Relaxed point defects in Al4GeO8 (C2/m)

Each is one defect in a periodic cell, named by the atoms that it adds and removes. Nearby atoms may have rearranged, and its site needn't be the most stable one. Unless it was free, the lattice is the bulk crystal's, which may come from another functional.

One interstitial Al atom (Al33Ge8O64, charge +3), loosely relaxed in r2SCAN:
105
Lattice="5.1891 -5.822 -7.5284 -5.1891 -5.822 7.5284 -6.5399 -5.822 -7.5229" pbc="T T T"
Al -0.185 -10.192 -12.337
O -2.048 -10.216 -11.564
O 0.018 -8.734 -11.027
Al -1.818 -11.662 -10.303
Al -1.822 -8.734 -10.305
O -3.614 -11.639 -9.787
O -3.622 -8.734 -9.758
Al 1.252 -8.735 -9.756
Al -4.552 -13.103 -9.631
Al -4.577 -10.19 -9.606
O -1.342 -10.184 -9.207
O -1.339 -7.282 -9.207
O -5.436 -16.025 -8.105
O -5.436 -13.088 -8.103
O -5.479 -10.167 -8.07
O -5.479 -7.302 -8.07
O 0.656 -8.737 -8.043
Ge -0.665 -10.185 -7.542
Ge -0.666 -7.284 -7.541
Ge 5.149 -5.812 -7.509
O -1.692 -11.62 -6.925
O -1.703 -8.735 -6.914
O -1.69 -5.844 -6.928
Al 2.073 -7.075 -6.53
O -5.773 -14.556 -5.863
O 0.299 -10.18 -5.892
O 0.292 -7.291 -5.89
O -5.801 -11.614 -5.846
O -5.984 -8.733 -5.824
O -5.798 -5.854 -5.846
O 2.269 -8.733 -5.519
Al -2.593 -11.638 -5.385
Al -2.599 -8.733 -5.363
Al -2.59 -5.828 -5.386
Al 3.273 -4.407 -5.357
O -3.553 -10.181 -5.26
O -3.551 -7.284 -5.262
O 2.255 -5.822 -5.301
O -3.534 -13.091 -5.236
O -3.533 -4.376 -5.236
Al -7.71 -8.718 -5.12
Al -5.375 -13.097 -4.809
Al -5.356 -10.215 -4.735
Al 0.507 -8.733 -4.654
Al -5.35 -7.251 -4.734
Al 0.514 -5.785 -4.662
O -1.333 -11.61 -4.086
O -1.323 -8.735 -4.103
O -1.333 -5.858 -4.086
O -7.237 -13.074 -4.035
O -7.185 -10.056 -3.971
O -7.184 -7.4 -3.968
O -5.148 -11.65 -3.473
O -5.063 -8.732 -3.47
O -5.146 -5.818 -3.474
O 0.747 -10.179 -3.434
O 0.747 -7.291 -3.433
O 0.73 -4.369 -3.405
Al -7.006 -11.626 -2.776
Al -1.171 -4.369 -2.776
Al -1.162 -10.2 -2.711
Al -1.161 -7.27 -2.711
Al -6.901 -8.734 -2.588
O -2.989 -13.108 -2.394
O -2.989 -4.362 -2.388
O -8.801 -11.65 -2.258
O -2.983 -10.206 -2.346
O -2.982 -7.263 -2.347
Al -3.923 -11.657 -2.169
O -8.769 -8.734 -2.219
Al -3.923 -5.814 -2.169
Al -9.765 -13.099 -2.077
Al -9.741 -10.187 -2.104
Al -3.879 -8.734 -2.124
O -0.822 -11.669 -1.657
O -0.809 -8.735 -1.671
O -0.819 -5.801 -1.659
O -0.853 -2.912 -1.717
O -6.434 -10.251 -1.611
O -6.441 -7.218 -1.612
O -4.629 -8.734 -0.512
O -4.416 -11.833 -0.432
O -4.439 -5.658 -0.439
Ge -0.077 -2.913 -0.105
Ge -0.018 -8.734 -0.001
Ge -0.043 -5.837 0.019
Ge -5.782 -10.154 0.089
Ge -5.773 -7.302 0.084
O -1.153 -10.198 0.576
O -6.946 -8.73 0.576
O -1.155 -7.273 0.575
O -1.33 -4.318 0.556
O -1.332 -1.511 0.567
Al -3.101 -4.559 1.017
O -5.043 -10.189 1.729
O -5.044 -7.281 1.73
Al -7.784 -8.733 2.141
Al -1.916 -7.241 2.172
O -2.933 -5.826 2.231
O -2.825 -8.735 2.394
Al -4.636 -8.734 2.801
Al -4.674 -5.864 2.866
O -6.533 -8.735 3.437
O -4.459 -7.278 4.125
Al -6.359 -7.278 4.751

One interstitial Al atom (Al33Ge8O64, charge +1), loosely relaxed in r2SCAN:
105
Lattice="5.1891 -5.822 -7.5284 -5.1891 -5.822 7.5284 -6.5399 -5.822 -7.5229" pbc="T T T"
Al -0.215 -10.189 -12.316
O -2.063 -10.189 -11.576
O 0.007 -8.771 -11.007
Al -1.843 -11.642 -10.261
Al -1.842 -8.735 -10.261
O -3.674 -11.638 -9.758
O -3.674 -8.74 -9.758
Al 1.229 -8.677 -9.753
Al -4.602 -13.104 -9.611
Al -4.645 -10.189 -9.597
O -1.503 -10.189 -9.209
O -1.275 -7.302 -9.199
O -5.462 -16.01 -8.062
O -5.477 -13.098 -8.077
O -5.585 -10.189 -8.052
O 0.731 -8.707 -8.059
O -5.477 -7.279 -8.077
Ge -0.611 -7.239 -7.473
Ge -1.289 -10.189 -7.394
O -2.04 -12.052 -6.985
O -2.039 -8.325 -6.985
O -1.717 -5.764 -6.91
O -5.824 -14.546 -5.848
O -5.936 -11.611 -5.837
O 0.735 -10.189 -5.819
O -5.936 -8.767 -5.837
O 0.198 -7.303 -5.821
O -5.824 -5.831 -5.848
Al -2.636 -11.683 -5.37
Al -2.636 -8.693 -5.371
Al -2.618 -5.825 -5.399
O -3.578 -10.188 -5.276
Al 3.308 -7.238 -5.301
Al 3.241 -4.367 -5.344
O -3.563 -4.367 -5.201
O -3.608 -13.126 -5.149
O -3.609 -7.251 -5.149
O 2.336 -5.82 -5.096
O 2.422 -8.66 -4.938
Al -5.412 -13.103 -4.76
Al -5.402 -10.189 -4.757
Al -5.412 -7.274 -4.76
Al 0.578 -8.721 -4.692
Al 0.511 -5.825 -4.737
O -1.316 -11.603 -4.132
O -1.316 -8.774 -4.132
O -1.383 -5.818 -4.064
O -7.21 -13.121 -3.989
O -7.217 -10.188 -3.955
O -7.21 -7.256 -3.989
O -5.155 -11.635 -3.484
O -5.155 -8.742 -3.484
O -5.183 -5.784 -3.479
O 0.726 -10.189 -3.356
O 0.682 -7.263 -3.384
O 0.67 -4.367 -3.383
Al -1.16 -10.188 -2.759
Al -1.175 -7.285 -2.757
Al -1.177 -4.367 -2.751
Al -6.978 -11.649 -2.675
Al -6.978 -8.728 -2.675
O -2.997 -13.07 -2.43
O -2.996 -10.188 -2.4
O -2.997 -7.306 -2.43
O -8.806 -11.654 -2.184
Al -3.933 -11.631 -2.157
O -8.806 -8.723 -2.184
Al -3.934 -8.746 -2.156
Al -3.96 -5.878 -2.225
O -3.03 -4.367 -2.185
Al -9.791 -13.095 -2.083
Al -9.755 -10.189 -2.045
O -0.843 -11.644 -1.668
O -0.843 -8.733 -1.668
O -6.464 -7.252 -1.67
O -6.546 -10.188 -1.631
O -0.891 -5.823 -1.642
O -0.89 -2.91 -1.642
O -4.642 -11.637 -0.54
O -4.642 -8.74 -0.54
O -4.458 -5.848 -0.531
Ge -0.069 -11.629 0.004
Ge -0.07 -8.748 0.005
Ge -0.094 -5.887 -0.007
Ge -0.093 -2.847 -0.007
Ge -5.767 -10.189 0.052
Ge -5.8 -7.317 0.056
Al -3.612 -4.367 0.135
O -1.196 -10.189 0.586
O -6.906 -8.793 0.619
O -1.218 -7.3 0.59
O -1.697 -4.366 0.572
O -1.217 -1.434 0.59
O -4.979 -10.189 1.722
O -4.991 -7.253 1.707
Al -7.807 -8.73 2.129
Al -1.881 -7.318 2.228
O -2.854 -8.736 2.432
Al -1.953 -4.367 2.367
O -2.768 -5.895 2.591
Al -4.679 -8.731 2.792
Al -4.611 -5.835 2.837
O -6.572 -8.738 3.464
O -4.507 -7.293 4.144
Al -6.363 -7.269 4.771

One interstitial Al atom (Al33Ge8O64, charge -1), loosely relaxed in r2SCAN:
105
Lattice="5.1891 -5.822 -7.5284 -5.1891 -5.822 7.5284 -6.5399 -5.822 -7.5229" pbc="T T T"
Al -0.185 -10.194 -12.286
O -2.064 -10.18 -11.694
O 0.016 -8.732 -10.882
Al -1.929 -8.732 -10.406
Al -1.897 -11.675 -10.337
O -3.766 -8.732 -10.011
O -3.723 -11.656 -9.926
Al -4.637 -10.194 -9.712
Al 1.449 -8.732 -9.653
Al -4.587 -13.1 -9.581
O -1.748 -10.195 -9.333
O -1.749 -7.269 -9.334
O -5.398 -10.19 -8.122
O -5.397 -7.272 -8.122
O -5.39 -16.006 -8.035
O -5.391 -13.101 -8.035
O 1.923 -8.737 -8.004
Ge -0.979 -10.138 -7.707
Ge -0.98 -7.326 -7.707
Ge -6.537 -14.555 -7.481
Ge -6.524 -11.634 -7.511
Ge -6.524 -5.828 -7.511
O -2.273 -8.729 -6.956
O -1.858 -11.651 -6.941
O -1.856 -5.812 -6.941
Al 0.757 -8.731 -6.828
O -5.728 -11.635 -5.852
O -5.718 -8.732 -5.861
O -5.728 -5.828 -5.852
O -5.726 -14.553 -5.823
O 0.281 -10.034 -5.644
O 0.281 -7.428 -5.645
Al 3.269 -7.267 -5.393
Al 3.218 -4.361 -5.425
Al -2.61 -11.638 -5.349
Al -2.675 -8.731 -5.29
Al -2.61 -5.825 -5.349
O -3.554 -13.099 -5.203
O 2.346 -8.731 -5.195
O 2.316 -5.825 -5.199
O -3.554 -4.364 -5.205
O -3.57 -10.216 -5.06
O -3.571 -7.247 -5.058
Al -5.374 -13.092 -4.756
Al -5.39 -10.188 -4.766
Al -5.39 -7.276 -4.766
Al 0.485 -5.849 -4.777
Al 0.46 -8.731 -4.385
O -7.253 -13.105 -4.165
O -1.332 -11.591 -4.084
O -7.248 -10.175 -4.085
O -7.247 -7.288 -4.085
O -1.332 -5.872 -4.085
O -1.401 -8.731 -3.984
O 0.669 -4.389 -3.485
O -5.234 -11.649 -3.447
O -5.207 -8.731 -3.426
O -5.235 -5.814 -3.448
O 0.672 -10.179 -3.273
O 0.672 -7.284 -3.272
Al -7.086 -11.61 -2.809
Al -1.154 -4.38 -2.774
Al -1.198 -10.196 -2.674
Al -7.046 -8.732 -2.731
Al -1.198 -7.266 -2.674
O -2.983 -4.445 -2.554
O -2.982 -13.019 -2.55
O -8.912 -11.628 -2.398
O -3.001 -10.171 -2.339
O -8.876 -8.731 -2.333
O -3.002 -7.292 -2.337
Al -9.825 -13.091 -2.184
Al -3.954 -11.625 -2.175
Al -3.955 -5.837 -2.176
Al -9.777 -10.184 -2.053
Al -3.955 -8.732 -2.126
O -6.763 -10.19 -1.668
O -6.765 -7.274 -1.668
O -0.761 -2.91 -1.708
O -0.813 -11.66 -1.638
O -0.823 -8.731 -1.598
O -0.814 -5.803 -1.637
O -4.745 -11.49 -0.655
O -4.747 -5.972 -0.656
O -4.784 -8.731 -0.587
Ge -5.87 -10.199 -0.025
Ge -5.872 -7.264 -0.025
Ge 0.007 -2.908 -0.017
O -1.125 -10.195 0.575
O -6.998 -8.732 0.578
O -1.124 -7.269 0.574
O -1.081 -4.368 0.597
O -1.082 -1.45 0.596
O -5.097 -10.215 1.667
O -5.098 -7.248 1.667
Al -7.804 -8.731 2.138
Al -1.971 -7.28 2.102
Al -1.921 -4.373 2.136
O -2.915 -8.731 2.271
O -2.873 -5.816 2.329
Al -4.739 -8.731 2.711
Al -4.704 -5.792 2.751
O -6.552 -8.731 3.43
O -4.519 -7.252 4.043
Al -6.343 -7.261 4.754

One interstitial Al atom (Al33Ge8O64, atomic moments summing to 0.8 μB), loosely relaxed in r2SCAN:
105
Lattice="5.1891 -5.822 -7.5284 -5.1891 -5.822 7.5284 -6.5399 -5.822 -7.5229" pbc="T T T"
Al -0.195 -10.189 -12.325
O -2.049 -10.188 -11.63
O 0.001 -8.765 -10.991
Al -1.833 -11.659 -10.311
Al -1.833 -8.718 -10.312
O -3.647 -11.673 -9.878
O -3.646 -8.704 -9.879
Al -4.557 -10.188 -9.715
Al 1.244 -8.698 -9.742
Al -4.597 -13.107 -9.628
O -1.57 -10.188 -9.255
O -1.324 -7.297 -9.204
O -5.438 -13.085 -8.083
O -5.27 -10.187 -8.12
O 0.649 -8.725 -8.078
O -5.438 -7.292 -8.083
O -5.444 -16.01 -8.044
Ge -6.527 -11.609 -7.531
Ge -6.527 -8.768 -7.531
Ge -0.646 -7.254 -7.478
Ge 5.15 -5.837 -7.507
Ge -1.426 -10.189 -7.443
O -2.082 -12.075 -6.961
O -2.082 -8.303 -6.961
O -1.736 -5.761 -6.918
O -5.764 -14.545 -5.848
O -5.79 -11.617 -5.819
O -5.791 -8.76 -5.82
O 0.168 -7.307 -5.822
O -5.764 -5.832 -5.849
O 0.52 -10.189 -5.735
Al -2.603 -5.822 -5.386
Al 3.242 -4.366 -5.385
Al -2.627 -11.693 -5.332
Al -2.627 -8.684 -5.333
Al 3.294 -7.267 -5.331
O -3.531 -10.188 -5.205
O -3.547 -4.367 -5.191
O -3.58 -13.138 -5.086
O -3.58 -7.239 -5.087
O 2.334 -5.826 -5.149
O 2.364 -8.647 -4.889
Al -5.389 -13.098 -4.763
Al -5.389 -7.279 -4.763
Al 0.509 -5.824 -4.756
Al -5.369 -10.189 -4.743
Al 0.532 -8.718 -4.651
O -1.333 -11.62 -4.08
O -1.333 -8.758 -4.08
O -1.363 -5.816 -4.071
O -7.194 -13.1 -4.031
O -7.23 -10.189 -4.011
O -7.194 -7.277 -4.031
O -5.189 -5.789 -3.462
O -5.15 -11.63 -3.446
O -5.15 -8.746 -3.446
O 0.675 -7.261 -3.388
O 0.703 -4.367 -3.439
O 0.706 -10.189 -3.303
Al -1.159 -4.367 -2.751
Al -6.985 -11.644 -2.699
Al -1.156 -10.189 -2.71
Al -6.985 -8.733 -2.698
Al -1.162 -7.266 -2.723
O -2.987 -13.084 -2.379
O -2.987 -7.294 -2.38
O -2.988 -10.189 -2.343
O -3.021 -4.367 -2.295
O -8.806 -11.648 -2.199
O -8.806 -8.729 -2.198
Al -3.945 -5.857 -2.214
Al -9.785 -13.092 -2.099
Al -3.924 -11.639 -2.132
Al -3.924 -8.738 -2.132
Al -9.754 -10.189 -2.027
O -6.513 -7.257 -1.675
O -0.822 -5.799 -1.662
O -0.822 -2.934 -1.661
O -0.832 -11.657 -1.642
O -6.575 -10.189 -1.645
O -0.832 -8.72 -1.642
O -4.676 -11.65 -0.538
O -4.676 -8.727 -0.538
O -4.541 -5.831 -0.549
Ge -5.795 -10.189 0.036
Ge -0.039 -8.718 0.022
Ge -5.836 -7.302 0.051
Al -3.822 -4.367 0.249
O -1.158 -10.189 0.579
O -6.926 -8.795 0.611
O -1.15 -7.27 0.607
O -2.107 -4.365 0.594
O -1.15 -1.463 0.607
O -4.993 -10.189 1.696
O -5.022 -7.249 1.707
Al -7.792 -8.734 2.143
Al -1.896 -7.287 2.198
Al -2.039 -4.366 2.344
O -2.855 -8.728 2.38
O -2.826 -5.907 2.639
Al -4.68 -8.732 2.774
Al -4.657 -5.839 2.879
O -6.552 -8.74 3.458
O -4.514 -7.295 4.141
Al -6.351 -7.29 4.806

One interstitial Al atom (Al33Ge8O64, charge +2, atomic moments summing to 0.9 μB), loosely relaxed in r2SCAN:
105
Lattice="5.1891 -5.822 -7.5284 -5.1891 -5.822 7.5284 -6.5399 -5.822 -7.5229" pbc="T T T"
Al -0.216 -10.189 -12.318
O -2.067 -10.189 -11.597
O 0.001 -8.752 -11.001
Al -1.87 -11.65 -10.295
Al -1.871 -8.728 -10.295
O -3.688 -11.638 -9.768
O -3.688 -8.74 -9.767
Al 1.264 -8.682 -9.776
Al -4.613 -13.105 -9.611
Al -4.656 -10.189 -9.6
O -1.543 -10.189 -9.257
O -1.332 -7.334 -9.152
O -5.452 -16.01 -8.056
O -5.463 -13.093 -8.066
O 0.801 -8.696 -8.066
O -5.463 -7.285 -8.066
O -5.579 -10.189 -8.046
Ge -1.088 -10.189 -7.535
Ge -0.577 -7.256 -7.469
O -1.871 -11.759 -6.906
O -1.872 -8.619 -6.907
O -1.734 -5.831 -6.913
O 0.502 -10.189 -5.855
O -5.811 -14.543 -5.842
O -5.95 -11.597 -5.824
O -5.95 -8.78 -5.824
O 0.184 -7.309 -5.814
O -5.811 -5.834 -5.842
Al -2.618 -5.825 -5.387
Al 3.23 -4.366 -5.359
Al -2.641 -11.665 -5.311
Al -2.642 -8.711 -5.311
Al 3.277 -7.255 -5.317
O -3.6 -13.108 -5.2
O -3.583 -10.188 -5.235
O -3.6 -7.268 -5.2
O -3.559 -4.366 -5.198
O 2.321 -5.824 -5.112
O 2.383 -8.71 -5.03
Al -5.418 -13.098 -4.766
Al -5.418 -7.28 -4.766
Al -5.404 -10.189 -4.732
Al 0.548 -8.733 -4.68
Al 0.502 -5.825 -4.735
O -1.327 -11.604 -4.098
O -1.327 -8.773 -4.098
O -1.38 -5.827 -4.065
O -7.235 -13.107 -3.991
O -7.235 -7.27 -3.991
O -7.207 -10.188 -3.926
O -5.167 -11.647 -3.461
O -5.166 -8.731 -3.461
O -5.188 -5.803 -3.473
O 0.724 -10.189 -3.368
O 0.686 -7.275 -3.398
O 0.668 -4.367 -3.396
Al -1.168 -4.367 -2.753
Al -6.993 -11.657 -2.651
Al -1.161 -10.188 -2.728
Al -6.993 -8.72 -2.651
Al -1.168 -7.287 -2.747
O -2.99 -13.061 -2.442
O -2.996 -10.189 -2.377
O -2.99 -7.316 -2.443
O -3.012 -4.366 -2.25
O -8.821 -11.655 -2.21
O -8.821 -8.722 -2.21
Al -3.925 -5.873 -2.248
Al -9.802 -13.094 -2.082
Al -3.929 -11.633 -2.145
Al -3.928 -8.745 -2.145
Al -9.765 -10.188 -2.049
O -0.825 -11.646 -1.658
O -0.826 -8.731 -1.658
O -6.584 -10.189 -1.603
O -6.521 -7.221 -1.623
O -0.871 -5.827 -1.648
O -0.871 -2.906 -1.648
O -4.666 -11.641 -0.54
O -4.667 -8.737 -0.54
O -4.388 -5.859 -0.538
Ge -0.059 -11.628 0.015
Ge -0.06 -8.748 0.016
Ge -0.086 -5.889 -0.008
Ge -0.087 -2.844 -0.008
Ge -5.799 -10.189 0.057
Ge -5.766 -7.3 0.06
Al -3.589 -4.366 0.196
O -1.187 -10.189 0.585
O -6.923 -8.725 0.616
O -1.207 -7.3 0.591
O -1.698 -4.366 0.558
O -1.207 -1.433 0.592
O -5.022 -10.189 1.717
O -5.005 -7.247 1.715
Al -7.807 -8.729 2.141
Al -1.912 -7.299 2.212
O -2.868 -8.731 2.416
Al -1.88 -4.366 2.355
O -2.806 -5.844 2.498
Al -4.686 -8.731 2.794
Al -4.64 -5.824 2.85
O -6.569 -8.729 3.464
O -4.502 -7.28 4.131
Al -6.357 -7.267 4.781
